Relaxed structures from a DFT study of these cases, among others:
- tricarbonyl(2,3-dimethylbutadiene)ruthenium adsorbed on a full inhibitor layer of butanal (bound by butanal → C4H7O* + ½ H2; 3.8 per nm²) on bare Ru(0001)
- the reaction Ru(dmbd)(CO)3 → Ru(dmbd)(CO)2* + CO* (Ru(dmbd)(CO)3 = tricarbonyl(2,3-dimethylbutadiene)ruthenium) at a full inhibitor layer of butanal (bound by butanal → C4H7O* + ½ H2; 3.8 per nm²) on bare Ru(0001)
- the reaction Ru(dmbd)(CO)3 → C9H9O3Ru* + H* (by C-H scission; Ru(dmbd)(CO)3 = tricarbonyl(2,3-dimethylbutadiene)ruthenium) at a full inhibitor layer of butanal (bound by butanal → C4H7O* + ½ H2; 3.8 per nm²) on bare Ru(0001)
- the reaction [C4H7O]* + Ru(dmbd)(CO)3 → [C4H7O]Ru(dmbd)(CO)2* + CO (Ru(dmbd)(CO)3 = tricarbonyl(2,3-dimethylbutadiene)ruthenium) at a full inhibitor layer of butanal (bound by butanal → C4H7O* + ½ H2; 3.8 per nm²) on bare Ru(0001)
- tricarbonyl(2,3-dimethylbutadiene)ruthenium adsorbed on a full inhibitor layer of butanal (bound by butanal → C4H7O* + ½ H2; 3.8 per nm²), less one molecule per cell, on bare Ru(0001)
- the reaction Ru(dmbd)(CO)3 → Ru(dmbd)(CO)2* + CO* (Ru(dmbd)(CO)3 = tricarbonyl(2,3-dimethylbutadiene)ruthenium) at a full inhibitor layer of butanal (bound by butanal → C4H7O* + ½ H2; 3.8 per nm²), less one molecule per cell, on bare Ru(0001)
- the reaction [C4H7O]* + Ru(dmbd)(CO)3 → [C4H7O]Ru(dmbd)(CO)2* + CO (Ru(dmbd)(CO)3 = tricarbonyl(2,3-dimethylbutadiene)ruthenium) at a full inhibitor layer of butanal (bound by butanal → C4H7O* + ½ H2; 3.8 per nm²), less one molecule per cell, on bare Ru(0001)
- the reaction Ru(dmbd)(CO)3 → C9H9O3Ru* + H* (by C-H scission; Ru(dmbd)(CO)3 = tricarbonyl(2,3-dimethylbutadiene)ruthenium) at a full inhibitor layer of butanal (bound by butanal → C4H7O* + ½ H2; 3.8 per nm²), less one molecule per cell, on bare Ru(0001)

They can include metastable forms and reference structures, such as a clean host or a free molecule. Learned potentials proposed many of the starting structures, and made any amorphous part.

A slab (C29H45O8Ru101), relaxed in r2SCAN+rVV10 with the first 50 atoms held:
183
Lattice="13.485 0 0 -6.7425 11.6784 0 0 0 27.5" pbc="T T F"
Ru 0 1.557 6
Ru 2.697 1.557 6
Ru 5.394 1.557 6
Ru 8.091 1.557 6
Ru 10.788 1.557 6
Ru -1.349 3.893 6
Ru 1.348 3.893 6
Ru 4.045 3.893 6
Ru 6.742 3.893 6
Ru 9.439 3.893 6
Ru -2.697 6.229 6
Ru 0 6.229 6
Ru 2.697 6.229 6
Ru 5.394 6.229 6
Ru 8.091 6.229 6
Ru -4.046 8.564 6
Ru -1.349 8.564 6
Ru 1.348 8.564 6
Ru 4.045 8.564 6
Ru 6.742 8.564 6
Ru -5.394 10.9 6
Ru -2.697 10.9 6
Ru 0 10.9 6
Ru 2.697 10.9 6
Ru 5.394 10.9 6
Ru 1.348 0.779 8.126
Ru 4.045 0.779 8.126
Ru 6.742 0.779 8.126
Ru 9.439 0.779 8.126
Ru 12.136 0.779 8.126
Ru 0 3.114 8.126
Ru 2.697 3.114 8.126
Ru 5.394 3.114 8.126
Ru 8.091 3.114 8.126
Ru 10.788 3.114 8.126
Ru -1.349 5.45 8.126
Ru 1.348 5.45 8.126
Ru 4.045 5.45 8.126
Ru 6.742 5.45 8.126
Ru 9.439 5.45 8.126
Ru -2.697 7.786 8.126
Ru 0 7.786 8.126
Ru 2.697 7.786 8.126
Ru 5.394 7.786 8.126
Ru 8.091 7.786 8.126
Ru -4.046 10.121 8.126
Ru -1.349 10.121 8.126
Ru 1.348 10.121 8.126
Ru 4.045 10.121 8.126
Ru 6.742 10.121 8.126
Ru -0.011 1.557 10.245
Ru 2.684 1.559 10.229
Ru 8.083 1.562 10.226
Ru 10.795 1.554 10.216
Ru 9.431 3.897 10.247
Ru -0.001 6.221 10.238
Ru 8.088 6.224 10.24
Ru 6.74 8.544 10.244
Ru -1.36 8.566 10.236
Ru 1.346 8.557 10.242
Ru 4.043 8.558 10.233
Ru -2.698 10.906 10.244
Ru -0.012 10.913 10.248
Ru 2.699 10.882 10.225
Ru 5.38 10.897 10.242
Ru 5.394 1.545 10.269
Ru -1.358 3.888 10.264
Ru 1.353 3.888 10.251
Ru 4.033 3.876 10.256
Ru 6.757 3.905 10.28
Ru -2.706 6.234 10.289
Ru 2.686 6.228 10.251
Ru 5.422 6.202 10.264
Ru -4.041 8.557 10.272
Ru -5.407 10.882 10.258
Ru 1.319 0.744 12.275
Ru 9.404 0.719 12.316
Ru 6.787 0.772 12.324
Ru 12.136 0.777 12.263
Ru 2.703 3.107 12.32
Ru 5.353 3.092 12.295
Ru 8.156 3.087 12.335
Ru 10.738 3.107 12.291
Ru -1.311 5.441 12.295
Ru 4.01 5.437 12.273
Ru 1.271 5.467 12.309
Ru 0.023 7.783 12.283
Ru 2.698 7.794 12.297
Ru 8.085 7.82 12.318
Ru -4.066 10.105 12.281
Ru -1.308 10.126 12.312
Ru 1.373 10.109 12.256
Ru 4.099 10.126 12.289
Ru 6.673 10.129 12.301
Ru 3.945 0.8 12.443
Ru -0.073 3.082 12.387
Ru 9.433 5.483 12.413
Ru 5.33 7.75 12.353
Ru -2.655 7.779 12.395
Ru 6.723 5.425 12.529
H 5.365 0.243 13.315
C 6.375 4.131 13.998
C 8.393 6.359 14.004
H 1.485 0.78 14.132
O 9.439 2.743 14.094
O 0.025 5.371 14.081
C 2.591 0.461 14.167
C 4.072 7.64 14.191
H -0.196 7.939 14.217
H 3.091 8.224 14.174
C -1.184 8.541 14.178
O 5.082 9.865 14.163
C 8.43 0.506 14.279
H 7.425 0.991 14.339
C 9.535 1.403 14.346
O 2.871 2.828 14.342
H 3.715 5.446 14.306
O -1.072 9.836 14.325
H -4.168 9.942 14.268
O 5.439 3.467 14.436
C 0.237 4.08 14.421
O 8.244 7.518 14.433
C 5.18 8.536 14.391
C 3.368 1.619 14.508
H 1.338 10.037 14.469
C -0.782 3.123 14.554
H -1.806 3.502 14.573
C -2.358 7.856 14.597
H 1.215 3.869 14.847
H 12.595 0.989 14.945
H 10.41 1.12 14.93
Ru 8.238 4.54 14.898
H -3.107 8.564 14.931
C -4.03 10.846 14.924
C 3.934 6.338 14.952
H 6.008 8.24 15.036
C 1.783 10.881 15.039
H -1.971 5.773 15.104
H 4.213 1.52 15.196
H 2.841 10.628 15.168
H -3.013 10.745 15.31
C -0.519 1.911 15.419
H 4.872 6.076 15.438
H 1.836 6.546 15.424
H 0.562 1.784 15.511
C -2.262 6.71 15.572
H -6.094 10.715 15.572
H 6.923 2.342 15.693
H 6.616 6.536 15.801
C 2.782 6.387 15.95
H -3.27 6.581 15.959
C -5.091 10.686 16.009
H 0.007 11.195 16.236
C 7.492 3.046 16.299
C 9.528 4.503 16.267
C 7.226 5.778 16.296
H -0.285 7.075 16.398
C 1.058 10.939 16.381
H 2.709 5.448 16.501
H -4.974 9.728 16.521
C -1.322 7.023 16.736
H 2.924 7.203 16.664
H -5.009 11.49 16.745
C -1.125 2.045 16.814
H 11.271 2.112 16.776
H 8.309 2.488 16.766
H 7.985 6.387 16.818
H 1.103 9.973 16.887
H 8.258 0.014 17.028
O 10.13 4.404 17.242
H -1.574 7.981 17.201
H -0.764 2.949 17.31
C 6.592 3.643 17.342
C 6.431 5.031 17.284
H 12.623 1.183 17.43
H -1.386 6.246 17.501
H 5.296 6.771 17.79
C 5.551 5.796 18.209
H 6.131 1.774 18.273
C 5.969 2.845 18.269
H 4.627 5.264 18.445
H 5.303 3.248 19.022
H 6.067 5.983 19.16

A slab (C29H45O8Ru101), relaxed in r2SCAN+rVV10 with the first 50 atoms held:
183
Lattice="13.485 0 0 -6.7425 11.6784 0 0 0 27.5" pbc="T T F"
Ru 0 1.557 6
Ru 2.697 1.557 6
Ru 5.394 1.557 6
Ru 8.091 1.557 6
Ru 10.788 1.557 6
Ru -1.349 3.893 6
Ru 1.348 3.893 6
Ru 4.045 3.893 6
Ru 6.742 3.893 6
Ru 9.439 3.893 6
Ru -2.697 6.229 6
Ru 0 6.229 6
Ru 2.697 6.229 6
Ru 5.394 6.229 6
Ru 8.091 6.229 6
Ru -4.046 8.564 6
Ru -1.349 8.564 6
Ru 1.348 8.564 6
Ru 4.045 8.564 6
Ru 6.742 8.564 6
Ru -5.394 10.9 6
Ru -2.697 10.9 6
Ru 0 10.9 6
Ru 2.697 10.9 6
Ru 5.394 10.9 6
Ru 1.348 0.779 8.126
Ru 4.045 0.779 8.126
Ru 6.742 0.779 8.126
Ru 9.439 0.779 8.126
Ru 12.136 0.779 8.126
Ru 0 3.114 8.126
Ru 2.697 3.114 8.126
Ru 5.394 3.114 8.126
Ru 8.091 3.114 8.126
Ru 10.788 3.114 8.126
Ru -1.349 5.45 8.126
Ru 1.348 5.45 8.126
Ru 4.045 5.45 8.126
Ru 6.742 5.45 8.126
Ru 9.439 5.45 8.126
Ru -2.697 7.786 8.126
Ru 0 7.786 8.126
Ru 2.697 7.786 8.126
Ru 5.394 7.786 8.126
Ru 8.091 7.786 8.126
Ru -4.046 10.121 8.126
Ru -1.349 10.121 8.126
Ru 1.348 10.121 8.126
Ru 4.045 10.121 8.126
Ru 6.742 10.121 8.126
Ru 5.393 1.542 10.241
Ru 2.684 1.559 10.229
Ru 8.096 1.561 10.243
Ru 10.776 1.564 10.235
Ru 9.434 3.889 10.247
Ru -2.692 6.233 10.246
Ru 0.008 6.216 10.23
Ru 5.41 6.209 10.241
Ru 8.083 6.223 10.242
Ru -1.344 8.573 10.236
Ru 1.346 8.554 10.249
Ru 4.037 8.568 10.24
Ru 6.74 8.554 10.234
Ru -2.703 10.897 10.245
Ru 0 10.904 10.238
Ru 5.392 10.892 10.243
Ru -0.013 1.571 10.27
Ru -1.352 3.887 10.267
Ru 1.355 3.883 10.268
Ru 4.029 3.878 10.255
Ru 6.767 3.904 10.259
Ru 2.681 6.233 10.255
Ru -4.057 8.559 10.26
Ru -5.404 10.889 10.253
Ru 2.689 10.902 10.279
Ru 1.32 0.74 12.281
Ru 6.772 0.799 12.281
Ru 12.124 0.778 12.281
Ru 2.72 3.074 12.344
Ru 5.367 3.082 12.261
Ru 10.771 3.097 12.334
Ru -1.381 5.445 12.266
Ru 4.026 5.445 12.266
Ru 1.331 5.483 12.317
Ru 5.329 7.737 12.336
Ru -2.67 7.806 12.282
Ru 2.716 7.802 12.295
Ru 8.087 7.816 12.299
Ru -4.063 10.095 12.289
Ru 1.292 10.108 12.316
Ru 4.094 10.123 12.285
Ru 6.664 10.117 12.314
Ru -1.278 10.153 12.294
Ru 9.397 0.742 12.379
Ru 3.981 0.763 12.398
Ru 0.007 3.143 12.377
Ru 8.1 3.129 12.378
Ru 9.468 5.471 12.36
Ru -0.08 7.746 12.355
Ru 6.735 5.436 12.464
H 5.358 0.125 13.3
C 6.488 3.944 13.911
C 8.417 6.371 13.934
C 2.667 0.293 14.141
O -0.041 9.918 14.081
O 5.328 9.871 14.105
H 1.573 0.625 14.165
C 10.541 1.327 14.249
H -2.146 8.517 14.179
H 11.473 0.693 14.342
O 3.025 2.641 14.333
O 10.71 2.632 14.308
O 0.914 5.685 14.322
C 4.253 7.673 14.26
C -1.26 7.842 14.32
H 3.266 8.214 14.282
H -4.047 9.735 14.258
O 5.531 3.293 14.358
H 3.776 5.542 14.43
O 8.368 7.522 14.433
C 5.389 8.541 14.36
C -0.056 8.597 14.376
C 3.489 1.424 14.478
C 9.321 0.687 14.608
C -0.07 3.503 14.637
C 1.006 4.421 14.609
H -1.056 3.959 14.684
Ru 8.155 4.642 14.732
H 8.549 1.397 14.91
H -2.092 5.959 14.936
H 6.255 8.217 14.938
C -3.927 10.664 14.887
H 1.97 4.085 14.986
C 4.256 6.364 15.016
H 0.761 8.241 15.008
H -0.356 1.407 15.104
H 3.469 10.497 15.137
H 4.337 1.295 15.156
H 5.29 6.045 15.163
H 1.709 10.512 15.239
H -2.905 10.592 15.274
C -1.539 6.795 15.371
C 2.607 11.099 15.426
C 0.121 2.291 15.532
H 1.19 2.076 15.572
H -5.98 10.558 15.565
H -0.603 6.395 15.754
C 9.696 4.433 15.855
C -4.972 10.522 15.99
H 2.472 6.731 16.192
H -3.343 7.728 16.15
C 3.517 6.451 16.347
H 7.032 2.865 16.424
H 6.131 4.381 16.414
C 7.125 3.948 16.538
H 6.934 6.469 16.462
C -2.353 7.428 16.502
H -4.855 9.572 16.513
O 10.534 4.328 16.629
H -4.873 11.339 16.709
H 3.54 5.489 16.864
H -1.841 8.312 16.892
C 2.693 11.436 16.916
C -0.397 2.496 16.953
H -1.481 2.573 16.973
H 3.991 7.196 16.99
H 10.311 0.375 17.133
H 8.55 0.309 17.24
H -2.491 6.723 17.322
H 0.009 3.41 17.394
C 7.346 6.683 17.44
H 2.76 10.526 17.516
H -0.101 1.655 17.587
H 7.411 7.727 17.726
C 7.703 4.29 17.86
C 7.777 5.71 18.255
H 8.112 2.286 18.39
C 8.16 3.328 18.681
H 8.6 3.545 19.645
C 8.369 6.055 19.59
H 9.402 5.705 19.66
H 8.36 7.133 19.748
H 7.817 5.582 20.406

A slab (C20H35O5Ru100), relaxed in r2SCAN+rVV10 with the first 50 atoms held:
160
Lattice="13.485 0 0 -6.7425 11.6784 0 0 0 25" pbc="T T F"
Ru 0 1.557 6
Ru 2.697 1.557 6
Ru 5.394 1.557 6
Ru 8.091 1.557 6
Ru 10.788 1.557 6
Ru -1.349 3.893 6
Ru 1.348 3.893 6
Ru 4.045 3.893 6
Ru 6.742 3.893 6
Ru 9.439 3.893 6
Ru -2.697 6.229 6
Ru 0 6.229 6
Ru 2.697 6.229 6
Ru 5.394 6.229 6
Ru 8.091 6.229 6
Ru -4.046 8.564 6
Ru -1.349 8.564 6
Ru 1.348 8.564 6
Ru 4.045 8.564 6
Ru 6.742 8.564 6
Ru -5.394 10.9 6
Ru -2.697 10.9 6
Ru 0 10.9 6
Ru 2.697 10.9 6
Ru 5.394 10.9 6
Ru 1.348 0.779 8.126
Ru 4.045 0.779 8.126
Ru 6.742 0.779 8.126
Ru 9.439 0.779 8.126
Ru 12.136 0.779 8.126
Ru 0 3.114 8.126
Ru 2.697 3.114 8.126
Ru 5.394 3.114 8.126
Ru 8.091 3.114 8.126
Ru 10.788 3.114 8.126
Ru -1.349 5.45 8.126
Ru 1.348 5.45 8.126
Ru 4.045 5.45 8.126
Ru 6.742 5.45 8.126
Ru 9.439 5.45 8.126
Ru -2.697 7.786 8.126
Ru 0 7.786 8.126
Ru 2.697 7.786 8.126
Ru 5.394 7.786 8.126
Ru 8.091 7.786 8.126
Ru -4.046 10.121 8.126
Ru -1.349 10.121 8.126
Ru 1.348 10.121 8.126
Ru 4.045 10.121 8.126
Ru 6.742 10.121 8.126
Ru 2.69 1.558 10.24
Ru 5.405 1.557 10.228
Ru 10.785 1.556 10.238
Ru 4.047 3.876 10.248
Ru 9.443 3.885 10.244
Ru -2.706 6.23 10.25
Ru 0.005 6.217 10.234
Ru 5.404 6.212 10.225
Ru -1.351 8.558 10.234
Ru 4.039 8.571 10.244
Ru 6.754 8.556 10.233
Ru -2.706 10.881 10.237
Ru -0.009 10.9 10.234
Ru 5.387 10.891 10.249
Ru -0.001 1.558 10.282
Ru 8.092 1.553 10.253
Ru -1.346 3.882 10.279
Ru 1.352 3.884 10.27
Ru 6.741 3.888 10.267
Ru 2.679 6.236 10.252
Ru 8.075 6.236 10.255
Ru -4.07 8.559 10.27
Ru 1.347 8.552 10.259
Ru -5.402 10.894 10.272
Ru 2.685 10.898 10.296
Ru 4.005 0.724 12.327
Ru 1.354 0.766 12.297
Ru 6.746 0.809 12.272
Ru 12.136 0.786 12.285
Ru 2.766 3.103 12.316
Ru 5.355 3.106 12.338
Ru 8.063 3.145 12.289
Ru 10.749 3.11 12.323
Ru 6.766 5.439 12.291
Ru -1.384 5.451 12.277
Ru 1.345 5.455 12.317
Ru 4.056 5.459 12.264
Ru 9.388 5.466 12.281
Ru 5.37 7.741 12.349
Ru 8.089 7.746 12.307
Ru -2.714 7.786 12.313
Ru 2.722 7.801 12.308
Ru -4.072 10.089 12.302
Ru -1.294 10.143 12.276
Ru 1.277 10.128 12.316
Ru 4.104 10.128 12.303
Ru 6.686 10.127 12.341
Ru 9.399 0.764 12.385
Ru 0.017 3.094 12.399
Ru -0.069 7.75 12.361
O 4.129 2.835 14.133
O -0.276 9.906 14.138
O 5.315 9.895 14.128
C -1.323 7.708 14.225
H -2.289 8.311 14.169
C 3.14 0.605 14.341
O 10.39 2.904 14.325
O 1.193 5.347 14.346
C 4.322 7.653 14.266
H 3.316 8.161 14.297
H 2.149 1.088 14.394
C 4.251 1.501 14.356
C 10.324 1.583 14.354
H 3.923 5.506 14.44
C -0.201 8.581 14.395
C 5.423 8.567 14.373
H 11.276 1.039 14.536
C 1.134 4.042 14.475
H -1.78 5.594 14.464
H -3.97 10.133 14.466
C 9.131 0.85 14.592
C -0.047 3.277 14.639
H 2.086 3.546 14.712
H 8.269 1.482 14.817
H -0.969 3.834 14.762
H 5.164 1.196 14.874
C 4.366 6.346 15.026
H 6.288 8.277 14.973
H -0.316 1.145 15.055
C -1.488 6.472 15.08
H 0.607 8.275 15.064
H 1.634 10.6 15.144
C -3.523 10.964 15.069
H 5.411 6.064 15.192
H -2.473 10.688 15.204
H 3.391 10.727 15.162
C 2.466 11.257 15.404
C 0.037 2.06 15.545
H -0.534 6.206 15.536
H -3.547 6.862 15.623
H 1.085 1.874 15.797
H 2.541 6.637 16.147
C -2.592 6.658 16.116
H -5.344 11.143 16.233
C 3.592 6.416 16.339
C -4.277 10.976 16.396
H 11.692 2.493 16.627
H -2.71 5.758 16.722
C -0.741 2.291 16.839
H -2.359 7.496 16.778
H 3.644 5.465 16.872
H -4.159 10.024 16.919
C 2.421 11.566 16.902
H 2.841 0.094 17.044
H 4.005 7.198 16.981
H 8.243 0.414 17.167
H 10.005 0.52 17.196
H -0.341 3.152 17.381
H -0.682 1.419 17.494
H 2.465 10.647 17.491
